Relaxed structures from a DFT study of interstitial H at the coincidence interface of CoAl(110) with Si-terminated 3C-SiC(111)

They can include metastable forms and reference structures, such as a clean host or a free molecule. Learned potentials proposed many of the starting structures, and made any amorphous part.

A periodic cell (Al56C44Co56HSi44), relaxed in r2SCAN with the first 38 atoms held:
201
Lattice="0 7.9847 0 -11.2921 0 0 0.1708 -0.1294 24.3483" pbc="T T T"
Si 0.105 0.045 20.865
Si -2.944 0.818 20.909
Si -6.07 1.523 20.889
Si -9.134 2.209 20.886
Si -0.865 2.932 20.891
Si -3.974 3.649 20.881
Si -7.078 4.422 20.903
Si -10.122 5.13 20.873
Si -1.914 5.816 20.918
Si -8.123 7.303 20.899
Si -5.025 6.6 21.01
C -8.781 3.946 21.422
C -7.77 1.037 21.523
C -10.834 1.752 21.477
C -2.584 2.525 21.512
C -5.688 3.203 21.549
C -0.515 4.695 21.541
C -9.86 6.859 21.543
C -1.639 7.537 21.529
C -4.68 0.401 21.557
C -6.773 6.158 21.57
C -3.655 5.357 21.682
Al -9.372 -0.124 23.339
Co -5.13 1.89 23.32
Co -10.761 5.861 23.276
Co -2.365 6.054 23.301
Al -6.524 7.85 23.35
Al -3.747 -0.022 23.426
Al -0.927 0.012 23.413
Co -7.895 1.794 23.425
Al -9.284 3.845 23.379
Al -6.412 3.842 23.447
Al -0.85 3.897 23.417
Al -3.637 3.96 23.441
Co -7.697 5.817 23.408
Co -10.766 1.88 23.47
Co -2.351 2.011 23.466
Co -5.023 5.9 23.478
Co -10.913 0.032 1.034
Co -8.099 0.021 1.04
Co -5.287 0.067 1.044
Al -9.5 2.027 1.021
Al -6.674 2.026 1.027
Al -3.873 2.063 1.041
Al -1.043 2.066 1.04
Co -8.076 4.007 1.029
Co -10.91 4.055 1.028
Al -9.49 6.02 0.957
Al -1.037 6.065 0.975
Co -2.457 0.085 1.05
Co -5.242 4.024 1.068
Co -2.437 4.093 1.069
Al -6.659 6.027 1.051
Al -3.845 6.068 1.05
Al -9.504 0.057 3.015
Al -6.688 0.063 3.029
Al -3.859 0.075 3.036
Al -1.028 0.069 3.022
Co -10.913 2.065 3.031
Co -8.096 2.057 3.034
Co -5.269 2.061 3.042
Co -2.441 2.07 3.043
Al -9.5 4.057 3.015
Al -6.68 4.051 3.031
Al -3.849 4.066 3.043
Al -1.025 4.072 3.027
Co -8.095 6.043 3.021
Co -10.908 6.053 3.006
Co -5.267 6.057 3.04
Co -2.437 6.071 3.028
Co -10.914 0.084 5.018
Co -8.097 0.082 5.019
Co -5.269 0.082 5.026
Co -2.44 0.084 5.026
Al -9.507 2.08 5.027
Al -6.681 2.079 5.029
Al -3.854 2.079 5.036
Al -1.033 2.08 5.032
Co -10.913 4.075 5.022
Co -8.096 4.075 5.023
Co -5.268 4.075 5.027
Co -2.439 4.075 5.027
Al -9.507 6.07 5.014
Al -6.685 6.07 5.019
Al -3.85 6.073 5.023
Al -1.026 6.073 5.017
Al -9.51 0.103 7.013
Al -6.681 0.104 7.007
Al -3.852 0.1 7.014
Al -1.033 0.099 7.021
Co -10.922 2.096 7.031
Co -8.097 2.102 7.019
Co -5.268 2.096 7.03
Co -2.443 2.088 7.042
Al -9.51 4.095 7.018
Al -6.684 4.091 7.014
Al -3.852 4.082 7.02
Al -1.032 4.086 7.022
Co -10.916 6.09 7.016
Co -8.099 6.092 7.008
Co -5.265 6.083 7.003
Co -2.437 6.081 7.007
Co -10.921 0.118 9.009
Co -8.093 0.132 8.97
Co -5.263 0.114 8.974
Co -2.444 0.095 8.995
Al -9.534 2.122 9.031
Al -6.684 2.118 9.04
Co -10.922 4.116 9.007
Co -8.1 4.134 8.993
Co -5.271 4.099 8.995
Co -2.438 4.081 8.995
Al -9.508 6.118 9.042
Al -6.685 6.115 8.994
Al -3.842 6.093 9
Al -1.012 6.098 9.038
Al -3.845 2.096 9.084
Al -1.05 2.099 9.093
Al -9.48 0.15 10.968
Al -3.87 0.068 10.999
Al -1.062 0.074 11.003
Al -6.678 0.177 10.952
Co -8.217 2.145 10.995
Al -9.499 4.134 10.985
Al -6.702 4.087 10.959
Al -1.039 4.146 11.009
Al -3.869 4.157 10.962
Co -5.252 6.142 10.966
Co -2.394 6.066 10.971
Co -10.988 2.135 11.106
Co -5.285 2.104 11.089
Co -10.842 6.147 11.125
Co -8.066 6.208 11.058
Co -2.463 2.052 11.232
H -6.618 5.875 11.695
Si -9.038 2.05 13.205
Si -1.965 5.707 13.224
Si -5.957 1.347 13.296
Si -0.864 2.729 13.285
Si -10.18 5.025 13.323
Si -4.982 6.364 13.265
Si -8.053 7.044 13.335
Si -2.877 0.629 13.367
Si -3.974 3.432 13.404
Si -11.108 7.775 13.37
Si -7.066 4.22 13.464
C -4.616 0.12 13.948
C -7.692 0.827 13.923
C -10.77 1.557 13.916
C -0.587 4.489 13.925
C -2.576 2.318 14.034
C -8.806 3.776 13.964
C -3.633 5.191 13.971
C -6.677 5.934 14.049
C -1.558 7.393 13.982
C -5.689 3.035 14.05
C -9.756 6.668 14.058
Si -7.715 0.879 15.838
Si -10.797 1.613 15.836
Si -0.567 4.516 15.832
Si -4.637 0.156 15.858
Si -2.587 2.344 15.903
Si -5.679 3.069 15.919
Si -8.78 3.798 15.857
Si -3.627 5.236 15.865
Si -6.689 5.971 15.905
Si -9.775 6.692 15.911
Si -1.569 7.422 15.873
C -9.439 0.439 16.483
C -1.222 1.162 16.49
C -4.309 1.88 16.508
C -7.408 2.611 16.483
C -10.49 3.34 16.466
C -2.265 4.069 16.502
C -5.331 4.793 16.534
C -8.413 5.507 16.515
C -0.218 6.231 16.489
C -3.287 6.961 16.503
C -6.353 7.695 16.513
Si -9.455 0.475 18.368
Si -1.234 1.2 18.376
Si -4.316 1.911 18.392
Si -7.407 2.643 18.373
Si -10.478 3.372 18.361
Si -2.258 4.095 18.381
Si -5.335 4.83 18.412
Si -8.422 5.542 18.389
Si -0.224 6.262 18.375
Si -3.294 6.996 18.406
Si -6.367 7.728 18.407
C 0.11 0.004 18.984
C -2.95 0.739 19.012
C -6.039 1.468 19.006
C -9.117 2.188 18.984
C -0.895 2.929 18.996
C -3.975 3.644 19.013
C -7.046 4.365 19.017
C -10.146 5.099 18.988
C -1.942 5.805 19.028
C -8.101 7.272 19.012
C -5.004 6.547 19.084

A periodic cell (Al56C44Co56HSi44), relaxed in r2SCAN with the first 38 atoms held:
201
Lattice="0 7.9847 0 -11.2921 0 0 0.1708 -0.1294 24.3483" pbc="T T T"
Si 0.105 0.045 20.865
Si -2.944 0.818 20.909
Si -6.07 1.523 20.889
Si -9.134 2.209 20.886
Si -0.865 2.932 20.891
Si -3.974 3.649 20.881
Si -7.078 4.422 20.903
Si -10.122 5.13 20.873
Si -1.914 5.816 20.918
Si -8.123 7.303 20.899
Si -5.025 6.6 21.01
C -8.781 3.946 21.422
C -7.77 1.037 21.523
C -10.834 1.752 21.477
C -2.584 2.525 21.512
C -5.688 3.203 21.549
C -0.515 4.695 21.541
C -9.86 6.859 21.543
C -1.639 7.537 21.529
C -4.68 0.401 21.557
C -6.773 6.158 21.57
C -3.655 5.357 21.682
Al -9.372 -0.124 23.339
Co -5.13 1.89 23.32
Co -10.761 5.861 23.276
Co -2.365 6.054 23.301
Al -6.524 7.85 23.35
Al -3.747 -0.022 23.426
Al -0.927 0.012 23.413
Co -7.895 1.794 23.425
Al -9.284 3.845 23.379
Al -6.412 3.842 23.447
Al -0.85 3.897 23.417
Al -3.637 3.96 23.441
Co -7.697 5.817 23.408
Co -10.766 1.88 23.47
Co -2.351 2.011 23.466
Co -5.023 5.9 23.478
Co -5.289 0.021 1.044
Co -2.458 0.041 1.049
Al -9.501 1.982 1.018
Al -6.676 1.981 1.024
Al -3.874 2.018 1.043
Al -1.044 2.023 1.041
Co -10.911 4.012 1.03
Co -8.079 3.963 1.028
Al -9.493 5.979 0.958
Al -1.041 6.022 0.976
Co -10.916 7.972 1.031
Co -8.1 7.959 1.039
Co -5.243 3.976 1.066
Co -2.439 4.046 1.071
Al -6.659 5.98 1.052
Al -3.847 6.022 1.051
Al -3.863 -0.01 3.036
Al -1.032 -0.016 3.022
Co -10.916 1.981 3.029
Co -8.101 1.972 3.03
Co -5.274 1.975 3.04
Co -2.444 1.984 3.042
Al -9.504 3.974 3.015
Al -6.684 3.966 3.03
Al -3.852 3.98 3.044
Al -1.029 3.988 3.027
Co -10.912 5.971 3.008
Co -8.099 5.958 3.023
Co -5.271 5.97 3.041
Co -2.441 5.987 3.03
Al -9.508 7.957 3.014
Al -6.692 7.962 3.029
Al -9.514 1.955 5.024
Al -6.691 1.954 5.024
Al -3.86 1.955 5.03
Al -1.036 1.956 5.029
Co -10.918 3.952 5.021
Co -8.102 3.951 5.022
Co -5.276 3.951 5.025
Co -2.444 3.953 5.026
Al -9.511 5.947 5.018
Al -6.691 5.946 5.024
Al -3.858 5.949 5.026
Al -1.032 5.951 5.019
Co -10.918 7.945 5.019
Co -8.103 7.942 5.019
Co -5.277 7.942 5.025
Co -2.446 7.944 5.026
Co -10.926 1.931 7.032
Co -8.111 1.938 7.013
Co -5.281 1.934 7.011
Co -2.448 1.928 7.027
Al -9.516 3.934 7.018
Al -6.693 3.934 7.015
Al -3.862 3.924 7.015
Al -1.038 3.925 7.021
Co -10.919 5.928 7.017
Co -8.105 5.931 7.021
Co -5.278 5.92 7.016
Co -2.447 5.918 7.012
Al -9.517 7.924 7.019
Al -6.693 7.921 7.009
Al -3.861 7.919 7.011
Al -1.038 7.922 7.019
Al -9.546 1.918 9.05
Al -6.72 1.915 9.002
Al -3.862 1.892 9.024
Co -10.925 3.907 9.001
Co -8.113 3.933 8.991
Co -5.28 3.9 8.992
Co -2.451 3.879 8.998
Al -6.696 5.911 9.046
Al -3.863 5.894 9.02
Al -1.019 5.899 9.026
Co -10.927 7.899 9.014
Co -8.105 7.915 8.986
Co -5.278 7.895 8.967
Co -2.452 7.882 8.986
Al -1.046 1.896 9.081
Al -9.498 5.916 9.06
Al -6.693 3.87 10.949
Co -5.36 1.838 10.968
Co -8.211 1.92 11
Al -9.507 3.9 10.991
Al -3.877 3.933 10.961
Al -1.048 3.921 10.986
Co -2.382 5.848 10.97
Co -5.259 5.898 11.03
Al -3.88 7.793 10.983
Al -1.072 7.815 11.02
Al -9.497 7.897 10.984
Al -6.681 7.89 10.973
Co -2.513 1.781 11.131
Co -10.84 5.882 11.063
Co -8.045 5.95 11.137
Co -11.032 1.88 11.177
H -3.992 2.115 11.766
Si -5.965 1.445 13.233
Si -9.022 2.113 13.219
Si -1.943 5.77 13.229
Si -0.844 2.806 13.344
Si -10.17 5.099 13.272
Si -4.982 6.441 13.292
Si -8.026 7.12 13.339
Si -11.1 -0.067 13.381
Si -2.868 0.716 13.354
Si -7.064 4.396 13.378
Si -3.953 3.626 13.492
C -4.612 0.215 13.921
C -7.675 0.908 13.921
C -8.784 3.86 13.93
C -0.566 4.568 13.939
C -10.75 1.659 13.968
C -2.575 2.413 14.031
C -5.69 3.153 13.989
C -3.606 5.335 14.048
C -9.755 6.757 14.017
C -1.543 7.477 13.968
C -6.665 6.044 14.077
Si -4.634 0.226 15.843
Si -7.705 0.942 15.836
Si -8.768 3.859 15.834
Si -0.553 4.577 15.84
Si -10.784 1.68 15.864
Si -2.584 2.411 15.905
Si -5.681 3.147 15.881
Si -3.612 5.324 15.908
Si -6.682 6.04 15.921
Si -9.77 6.757 15.89
Si -1.56 7.487 15.868
C -9.428 0.493 16.486
C -1.216 1.222 16.492
C -4.312 1.949 16.491
C -7.399 2.674 16.468
C -10.474 3.404 16.474
C -2.254 4.13 16.513
C -5.326 4.856 16.539
C -8.411 5.566 16.504
C -0.209 6.293 16.483
C -3.277 7.043 16.519
C -6.344 7.76 16.516
Si -9.448 0.506 18.369
Si -1.231 1.236 18.379
Si -4.318 1.952 18.383
Si -7.401 2.68 18.366
Si -10.468 3.409 18.364
Si -2.252 4.13 18.387
Si -5.333 4.865 18.414
Si -8.422 5.577 18.383
Si -0.219 6.299 18.372
Si -3.289 7.041 18.413
Si -6.361 7.765 18.407
C 0.114 0.035 18.983
C -2.948 0.779 19.015
C -6.036 1.502 19.005
C -9.111 2.218 18.983
C -0.887 2.96 18.998
C -3.972 3.676 19.013
C -7.045 4.396 19.015
C -10.142 5.132 18.989
C -1.938 5.839 19.028
C -8.095 7.301 19.012
C -5 6.579 19.085

A periodic cell (Al56C44Co56HSi44), relaxed in r2SCAN with the first 38 atoms held:
201
Lattice="0 7.9847 0 -11.2921 0 0 0.1708 -0.1294 24.3483" pbc="T T T"
Si 0.105 0.045 20.865
Si -2.944 0.818 20.909
Si -6.07 1.523 20.889
Si -9.134 2.209 20.886
Si -0.865 2.932 20.891
Si -3.974 3.649 20.881
Si -7.078 4.422 20.903
Si -10.122 5.13 20.873
Si -1.914 5.816 20.918
Si -8.123 7.303 20.899
Si -5.025 6.6 21.01
C -8.781 3.946 21.422
C -7.77 1.037 21.523
C -10.834 1.752 21.477
C -2.584 2.525 21.512
C -5.688 3.203 21.549
C -0.515 4.695 21.541
C -9.86 6.859 21.543
C -1.639 7.537 21.529
C -4.68 0.401 21.557
C -6.773 6.158 21.57
C -3.655 5.357 21.682
Al -9.372 -0.124 23.339
Co -5.13 1.89 23.32
Co -10.761 5.861 23.276
Co -2.365 6.054 23.301
Al -6.524 7.85 23.35
Al -3.747 -0.022 23.426
Al -0.927 0.012 23.413
Co -7.895 1.794 23.425
Al -9.284 3.845 23.379
Al -6.412 3.842 23.447
Al -0.85 3.897 23.417
Al -3.637 3.96 23.441
Co -7.697 5.817 23.408
Co -10.766 1.88 23.47
Co -2.351 2.011 23.466
Co -5.023 5.9 23.478
Co -10.91 0.019 1.033
Co -8.095 0.007 1.04
Co -5.283 0.053 1.045
Al -9.496 2.014 1.02
Al -6.67 2.013 1.026
Al -3.869 2.05 1.043
Al -1.04 2.054 1.041
Co -10.906 4.042 1.029
Co -8.073 3.994 1.029
Al -9.487 6.008 0.957
Al -1.034 6.053 0.976
Co -2.453 0.073 1.051
Co -5.238 4.01 1.068
Co -2.434 4.08 1.07
Al -6.655 6.014 1.051
Al -3.841 6.055 1.051
Al -9.497 0.032 3.015
Al -6.68 0.038 3.03
Al -1.021 0.044 3.023
Al -3.852 0.051 3.037
Co -10.906 2.041 3.031
Co -8.088 2.032 3.033
Co -5.261 2.036 3.042
Co -2.433 2.046 3.045
Al -9.493 4.033 3.016
Al -6.673 4.026 3.031
Al -3.841 4.041 3.045
Al -1.018 4.047 3.028
Co -10.9 6.029 3.008
Co -8.087 6.018 3.023
Co -5.259 6.032 3.041
Co -2.43 6.047 3.03
Co -10.902 0.047 5.019
Co -8.085 0.046 5.019
Co -5.259 0.046 5.027
Co -2.429 0.049 5.028
Al -9.495 2.043 5.027
Al -6.671 2.042 5.029
Al -3.843 2.044 5.037
Al -1.021 2.044 5.033
Co -10.901 4.039 5.023
Co -8.084 4.038 5.023
Co -5.257 4.039 5.028
Co -2.428 4.04 5.029
Al -9.493 6.034 5.016
Al -6.675 6.033 5.023
Al -3.841 6.037 5.026
Al -1.014 6.037 5.019
Al -9.491 0.053 7.014
Al -6.669 0.053 7.009
Al -3.84 0.052 7.014
Al -1.017 0.051 7.019
Co -10.905 2.046 7.033
Co -5.255 2.049 7.028
Co -2.428 2.046 7.046
Co -8.082 2.053 7.019
Al -9.494 4.047 7.017
Al -6.67 4.044 7.015
Al -3.838 4.037 7.022
Al -1.015 4.04 7.023
Co -10.896 6.042 7.016
Co -8.082 6.043 7.017
Co -5.256 6.035 7.011
Co -2.424 6.034 7.01
Co -2.428 0.038 8.993
Co -10.894 0.056 9.005
Co -8.072 0.066 8.978
Co -5.255 0.057 8.97
Al -9.512 2.059 9.033
Al -6.673 2.053 9.043
Co -5.255 4.038 8.99
Co -2.412 4.036 9.015
Co -10.898 4.054 9.005
Co -8.087 4.068 8.989
Al -3.841 6.037 9.002
Al -0.984 6.043 9.022
Al -6.674 6.05 9.033
Al -3.83 2.041 9.073
Al -1.025 2.042 9.089
Al -9.477 6.054 9.06
Al -6.678 4.042 10.947
Al -3.879 0.024 10.968
Al -1.019 0.022 10.97
Al -9.449 0.064 10.97
Al -6.651 0.06 10.98
Co -8.195 2.068 10.993
Al -9.474 4.059 10.988
Al -3.858 4.063 10.952
Al -1.002 4.067 11.005
Co -5.229 6.048 10.98
Co -2.378 5.98 10.959
Co -5.293 2.031 11.066
Co -10.95 2.064 11.117
Co -10.833 6.068 11.116
Co -8.04 6.099 11.109
Co -2.438 1.976 11.211
H -2.696 6.904 12.044
Si -9.036 2.07 13.198
Si -5.98 1.382 13.275
Si -0.876 2.739 13.296
Si -10.184 5.047 13.305
Si -1.958 5.692 13.275
Si -5.024 6.389 13.268
Si -8.048 7.071 13.331
Si -2.895 0.674 13.379
Si -3.99 3.47 13.407
Si -7.086 4.315 13.405
Si -11.119 7.799 13.37
C -4.632 0.149 13.943
C -7.702 0.853 13.925
C -10.777 1.579 13.914
C -8.808 3.804 13.943
C -0.584 4.498 13.934
C -2.589 2.353 14.044
C -5.718 3.085 14.014
C -3.644 5.223 13.977
C -9.763 6.691 14.047
C -1.568 7.407 13.986
C -6.69 5.982 14.072
Si -7.723 0.899 15.837
Si -10.802 1.629 15.836
Si -8.782 3.817 15.843
Si -0.569 4.529 15.842
Si -4.649 0.177 15.854
Si -2.596 2.365 15.908
Si -5.697 3.098 15.895
Si -3.635 5.259 15.871
Si -6.699 5.996 15.917
Si -9.781 6.709 15.905
Si -1.576 7.439 15.875
C -9.446 0.454 16.482
C -1.229 1.178 16.489
C -4.324 1.904 16.497
C -7.415 2.63 16.476
C -10.491 3.355 16.464
C -2.271 4.087 16.506
C -5.34 4.812 16.533
C -8.422 5.523 16.514
C -0.223 6.246 16.488
C -3.295 6.982 16.505
C -6.361 7.717 16.519
Si -9.459 0.484 18.367
Si -1.238 1.21 18.376
Si -4.325 1.925 18.386
Si -7.41 2.654 18.369
Si -10.479 3.381 18.36
Si -2.262 4.106 18.383
Si -5.34 4.84 18.411
Si -8.428 5.551 18.389
Si -0.227 6.272 18.375
Si -3.299 7.008 18.407
Si -6.371 7.74 18.409
C 0.106 0.013 18.983
C -2.955 0.751 19.009
C -6.044 1.479 19.006
C -9.12 2.197 18.983
C -0.897 2.938 18.995
C -3.979 3.654 19.012
C -7.05 4.374 19.016
C -10.149 5.107 18.988
C -1.945 5.815 19.028
C -8.105 7.28 19.012
C -5.008 6.556 19.084

A periodic cell (Al56C44Co56HSi44), relaxed in r2SCAN with the first 38 atoms held:
201
Lattice="0 7.9847 0 -11.2921 0 0 0.1708 -0.1294 24.3483" pbc="T T T"
Si 0.105 0.045 20.865
Si -2.944 0.818 20.909
Si -6.07 1.523 20.889
Si -9.134 2.209 20.886
Si -0.865 2.932 20.891
Si -3.974 3.649 20.881
Si -7.078 4.422 20.903
Si -10.122 5.13 20.873
Si -1.914 5.816 20.918
Si -8.123 7.303 20.899
Si -5.025 6.6 21.01
C -8.781 3.946 21.422
C -7.77 1.037 21.523
C -10.834 1.752 21.477
C -2.584 2.525 21.512
C -5.688 3.203 21.549
C -0.515 4.695 21.541
C -9.86 6.859 21.543
C -1.639 7.537 21.529
C -4.68 0.401 21.557
C -6.773 6.158 21.57
C -3.655 5.357 21.682
Al -9.372 -0.124 23.339
Co -5.13 1.89 23.32
Co -10.761 5.861 23.276
Co -2.365 6.054 23.301
Al -6.524 7.85 23.35
Al -3.747 -0.022 23.426
Al -0.927 0.012 23.413
Co -7.895 1.794 23.425
Al -9.284 3.845 23.379
Al -6.412 3.842 23.447
Al -0.85 3.897 23.417
Al -3.637 3.96 23.441
Co -7.697 5.817 23.408
Co -10.766 1.88 23.47
Co -2.351 2.011 23.466
Co -5.023 5.9 23.478
Co -10.915 0.02 1.034
Co -8.101 0.009 1.041
Co -5.289 0.055 1.045
Al -9.501 2.016 1.021
Al -6.676 2.014 1.027
Al -3.874 2.051 1.042
Al -1.045 2.055 1.041
Co -10.911 4.044 1.029
Co -8.078 3.996 1.03
Al -9.492 6.009 0.958
Al -1.039 6.054 0.976
Co -2.458 0.074 1.051
Co -5.243 4.012 1.068
Co -2.439 4.081 1.07
Al -6.661 6.015 1.052
Al -3.847 6.056 1.051
Al -9.507 0.035 3.017
Al -6.691 0.041 3.031
Al -1.031 0.047 3.023
Al -3.863 0.053 3.038
Co -10.916 2.043 3.032
Co -8.099 2.035 3.034
Co -5.272 2.039 3.043
Co -2.444 2.048 3.043
Al -9.503 4.036 3.016
Al -6.683 4.029 3.032
Al -3.852 4.044 3.044
Al -1.028 4.05 3.027
Co -10.911 6.032 3.009
Co -8.098 6.021 3.025
Co -5.271 6.035 3.042
Co -2.441 6.049 3.03
Co -5.275 0.05 5.029
Co -10.918 0.051 5.021
Co -8.101 0.05 5.024
Co -2.446 0.051 5.027
Al -9.511 2.047 5.027
Al -6.686 2.046 5.03
Al -3.859 2.046 5.036
Al -1.039 2.047 5.031
Co -10.917 4.043 5.022
Co -8.1 4.043 5.025
Co -5.273 4.043 5.028
Co -2.444 4.044 5.026
Al -9.51 6.039 5.019
Al -6.69 6.038 5.026
Al -3.857 6.041 5.027
Al -1.031 6.041 5.02
Al -9.515 0.059 7.02
Al -6.689 0.059 7.016
Al -3.86 0.056 7.018
Al -1.04 0.056 7.022
Co -2.449 2.045 7.039
Co -10.929 2.052 7.029
Co -8.104 2.058 7.018
Co -5.274 2.053 7.027
Al -6.69 4.05 7.016
Al -3.858 4.04 7.018
Al -1.04 4.043 7.018
Al -9.516 4.054 7.017
Co -10.92 6.048 7.019
Co -5.274 6.04 7.015
Co -2.446 6.039 7.012
Co -8.103 6.052 7.024
Co -2.452 0.044 8.996
Co -10.931 0.063 9.012
Co -8.104 0.088 8.995
Co -5.272 0.06 8.979
Al -9.554 2.068 9.024
Al -6.688 2.06 9.028
Co -5.273 4.041 8.989
Co -2.443 4.027 8.991
Co -10.934 4.061 8.997
Co -8.111 4.074 8.992
Al -3.855 6.042 9.017
Al -1.019 6.046 9.034
Al -6.695 6.064 9.033
Al -3.85 2.039 9.079
Al -1.058 2.044 9.094
Al -9.507 6.065 9.059
Al -6.684 4.094 10.931
Al -6.668 0.048 10.988
Al -3.878 -0.004 11.004
Al -1.075 0.01 11.011
Al -9.494 0.066 10.977
Co -8.19 2.06 10.976
Al -9.527 4.067 10.96
Al -3.866 4.089 10.952
Al -1.047 4.084 11.003
Co -2.388 6.007 10.966
Co -5.249 6.058 10.988
Co -5.318 2.021 11.06
Co -11.003 2.064 11.123
Co -10.859 6.073 11.11
Co -8.073 6.104 11.103
Co -2.482 1.99 11.222
H -7.545 2.875 12.047
Si -9.029 2.056 13.228
Si -1.958 5.721 13.217
Si -5.944 1.357 13.299
Si -0.851 2.746 13.298
Si -10.174 5.046 13.299
Si -4.989 6.385 13.262
Si -8.034 7.065 13.329
Si -2.873 0.651 13.361
Si -3.961 3.465 13.408
Si -7.055 4.333 13.434
Si -11.103 7.805 13.375
C -7.683 0.848 13.927
C -10.761 1.578 13.933
C -8.789 3.801 13.942
C -0.577 4.508 13.925
C -4.606 0.14 13.951
C -2.567 2.338 14.033
C -5.696 3.076 14.011
C -3.627 5.218 13.976
C -9.749 6.689 14.045
C -1.552 7.412 13.977
C -6.666 5.995 14.08
Si -7.71 0.895 15.842
Si -10.791 1.629 15.846
Si -8.772 3.815 15.843
Si -0.561 4.531 15.83
Si -4.632 0.173 15.859
Si -2.582 2.361 15.902
Si -5.682 3.094 15.895
Si -3.621 5.255 15.867
Si -6.685 5.997 15.923
Si -9.771 6.707 15.903
Si -1.565 7.437 15.87
C -9.434 0.451 16.485
C -1.219 1.176 16.491
C -4.31 1.901 16.496
C -7.403 2.628 16.475
C -10.481 3.358 16.464
C -2.26 4.084 16.502
C -5.328 4.81 16.533
C -8.411 5.522 16.513
C -0.214 6.246 16.486
C -3.282 6.978 16.505
C -6.347 7.717 16.524
Si -9.452 0.482 18.369
Si -1.232 1.209 18.377
Si -4.317 1.924 18.386
Si -7.404 2.654 18.369
Si -10.473 3.382 18.359
Si -2.255 4.104 18.38
Si -5.333 4.839 18.411
Si -8.422 5.55 18.388
Si -0.222 6.271 18.373
Si -3.291 7.006 18.407
Si -6.364 7.74 18.412
C 0.112 0.012 18.983
C -2.95 0.749 19.01
C -6.037 1.479 19.007
C -9.114 2.196 18.983
C -0.891 2.937 18.995
C -3.973 3.653 19.012
C -7.045 4.373 19.016
C -10.144 5.108 18.988
C -1.939 5.813 19.028
C -8.098 7.279 19.013
C -5.001 6.555 19.084
